Relaxed structures: MoN on ZnTe(001)

The contact is strained to fit the semiconductor's face, in one or more orientations, and the learned potential PET-MAD chose the terminations. DFT then relaxed each cell, with the semiconductor's middle held.

A periodic cell with two interfaces (Mo66N70Te47Zn40), relaxed in r2SCAN:
223
Lattice="4.3237 8.6474 0 -8.6474 4.3237 0 -1.895 -0.0268 42.9709" pbc="T T T"
Zn -2.162 2.162 0.764
Zn -6.486 6.486 0.764
Zn -2.162 6.486 0.764
Zn 2.162 6.486 0.764
Zn -2.162 10.809 0.764
Te -6.486 4.324 2.293
Te -2.162 4.324 2.293
Te -6.486 8.647 2.293
Te -2.162 8.647 2.293
Te 2.162 8.647 2.293
Zn -8.647 4.324 3.822
Zn -4.324 4.324 3.822
Zn 0 4.324 3.822
Zn -4.324 8.647 3.822
Zn 0 8.647 3.822
Te -4.324 2.162 5.35
Te 0 2.162 5.35
Te -4.324 6.486 5.35
Te 0 6.486 5.35
Te -4.324 10.809 5.35
Zn 2.156 6.404 6.846
Zn -2.158 2.095 6.879
Zn -6.481 6.505 6.928
Zn -2.164 6.452 6.856
Zn -2.157 10.952 6.882
Te -2.175 8.695 8.232
Te -2.133 4.275 8.415
Te 2.133 8.531 8.352
Te -6.539 4.409 8.532
Te -6.442 8.68 8.526
Zn -0.08 8.594 9.79
Zn -4.279 4.343 9.973
Zn 0.004 4.55 9.994
Zn -4.161 8.808 9.962
Zn -4.528 12.829 10.136
Te -4.306 2.055 11.423
Te -3.889 6.642 11.463
Te -0.601 6.634 11.451
Te -3.496 10.829 11.484
Te -1.406 1.77 11.611
Te -6.767 6.627 11.836
N -2.343 5.705 14.146
N -2.673 2.806 14.22
N -5.961 3.174 14.245
N 0.636 5.215 14.203
N -1.842 8.891 14.201
N 0.115 2.334 14.336
Mo -0.593 7.01 14.323
Mo -3.361 7.37 14.334
N 0.977 8.455 14.314
N -4.849 9.04 14.265
Mo -0.032 10.349 14.315
Mo -3.459 10.634 14.33
Mo -1.654 0.962 14.399
Mo -1.15 4.23 14.426
Mo -6.975 5.225 14.392
Mo -6.675 7.827 14.384
N -4.45 12.355 14.382
N -5.176 6.275 14.453
Mo -5.588 3.148 16.137
Mo -2.668 2.388 16.226
Mo 0.836 4.962 16.19
N 2.414 6.463 16.237
Mo -1.747 8.445 16.173
Mo -4.731 9.343 16.202
Mo -5.248 5.757 16.308
Mo -2.151 5.85 16.277
Mo -8.162 6.663 16.302
Mo 1.38 8.331 16.36
Mo -4.401 11.919 16.359
N -1.035 3.928 16.456
N -3.846 4.338 16.51
N -0.347 6.946 16.546
N -3.576 7.427 16.471
N -0.126 9.989 16.496
N -2.947 10.41 16.514
N -1.194 0.918 16.55
N -7.069 4.793 16.559
N -6.367 7.824 16.552
Mo 2.563 6.824 18.284
N 0.239 2.275 18.544
N -2.526 2.67 18.52
N -5.806 3.127 18.516
N 0.932 5.288 18.507
N -2.347 5.718 18.47
N -5.099 6.148 18.494
N -1.666 8.733 18.497
N -4.941 9.211 18.523
N 1.101 8.299 18.582
N -4.276 12.186 18.641
Mo -0.891 4.213 18.701
Mo -4.013 4.279 18.693
Mo -6.946 5.071 18.72
Mo -0.541 6.887 18.729
Mo -3.482 7.713 18.703
Mo -6.594 7.758 18.721
Mo -0.027 10.246 18.726
Mo -1.427 0.793 18.766
Mo -3.144 10.374 18.777
Mo -2.519 2.228 20.594
Mo -5.396 3.062 20.599
Mo 0.945 4.85 20.569
Mo -5.119 5.719 20.581
Mo -1.954 5.67 20.59
Mo -7.98 6.531 20.618
Mo -1.643 8.312 20.608
Mo -4.545 9.163 20.591
N -6.07 10.647 20.554
N -0.876 3.743 20.769
N -3.621 4.218 20.803
N -6.91 4.614 20.791
N -0.169 6.802 20.821
N -3.461 7.195 20.771
N -6.201 7.689 20.816
Mo 1.553 8.233 20.784
N 0.015 9.779 20.789
Mo -4.25 11.764 20.779
N -0.995 0.798 20.868
N -2.741 10.257 20.863
Mo -6.01 10.909 22.659
N -2.424 2.472 22.789
N -5.486 3.103 22.778
N 1.04 5.09 22.754
N -1.992 5.743 22.764
N -5.035 5.948 22.806
N -8.033 6.587 22.811
N -1.556 8.525 22.766
N -4.648 9.193 22.792
N 1.494 8.379 22.922
N -4.138 11.95 22.928
Mo -0.82 3.988 22.979
Mo -3.463 4.275 23.012
Mo -3.386 7.508 23.013
Mo -0.823 0.786 23.13
Mo -6.86 4.815 23.082
Mo 0.001 6.902 23.076
Mo -6.089 7.725 23.125
Mo 0.034 10.042 23.067
Mo -2.684 10.31 23.176
N -4.087 4.303 24.939
N -6.044 10.564 24.908
Mo -2.815 2.472 24.963
Mo -5.453 2.789 25.003
N -0.748 3.521 24.964
Mo 0.625 5.153 24.969
Mo -2.062 5.352 24.97
Mo -5.404 5.885 24.991
N -0.68 6.932 25.025
N -3.366 6.976 24.987
N -1.457 0.908 25.067
N -6.888 4.385 25.089
Mo -8.07 6.165 25.093
N -6.757 7.826 25.069
Mo -1.906 8.635 25.121
Mo -4.784 8.817 25.078
N 0.006 9.619 25.056
Mo 1.509 8.033 25.171
N -3.315 10.276 25.16
Mo -4.474 11.97 25.321
N -2.371 2.447 27.003
Mo -1.025 3.962 26.987
Mo -3.606 4.117 27.021
N -2.137 5.712 26.978
Mo -0.185 7.123 27.024
Mo -3.636 7.382 26.951
N -5.328 2.892 27.139
N 0.69 5.306 27.1
N -4.985 5.803 27.077
N -8.223 6.436 27.145
Mo -6.294 7.29 27.102
N -5.069 8.92 27.141
Mo -6.095 10.841 27.091
Mo -1.195 0.675 27.18
N 1.364 8.311 27.249
N -1.902 8.592 27.155
Mo -2.512 10.558 27.188
N -4.232 11.835 27.352
Te -2.199 4.113 29.569
Te -1.695 0.917 29.978
Te -1.9 6.964 29.998
Te -6.248 7.307 29.967
Te -1.978 10.246 29.993
Te -6.187 10.913 30.056
Zn -4.06 2.01 31.328
Zn -8.254 6.305 31.351
Zn -4.178 6.625 31.475
Zn 0.239 6.513 31.6
Zn -3.985 10.733 31.596
Te 0.188 4.234 32.948
Te -4.076 4.29 32.853
Te -8.26 4.272 33.082
Te 0.297 8.658 33.122
Te -4.096 8.635 33.182
Zn -1.954 4.301 34.479
Zn -6.107 4.28 34.568
Zn -6.337 8.617 34.566
Zn -1.891 8.616 34.629
Zn 2.507 8.64 34.579
Te -1.895 2.166 36.08
Te -6.219 6.449 36.092
Te -1.901 6.423 36.087
Te -6.228 10.786 36.091
Te -1.877 10.79 36.118
Zn -4.057 2.135 37.621
Zn -8.381 6.459 37.621
Zn -4.057 6.459 37.621
Zn 0.267 6.459 37.621
Zn -4.057 10.782 37.621
Te -8.381 4.297 39.149
Te -4.057 4.297 39.149
Te 0.267 4.297 39.149
Te -4.057 8.621 39.149
Te 0.267 8.621 39.149
Zn -6.219 4.297 40.678
Zn -1.895 4.297 40.678
Zn -6.219 8.621 40.678
Zn -1.895 8.621 40.678
Zn 2.429 8.621 40.678
Te -1.895 2.135 42.207
Te -6.219 6.459 42.207
Te -1.895 6.459 42.207
Te -6.219 10.782 42.207
Te -1.895 10.782 42.207
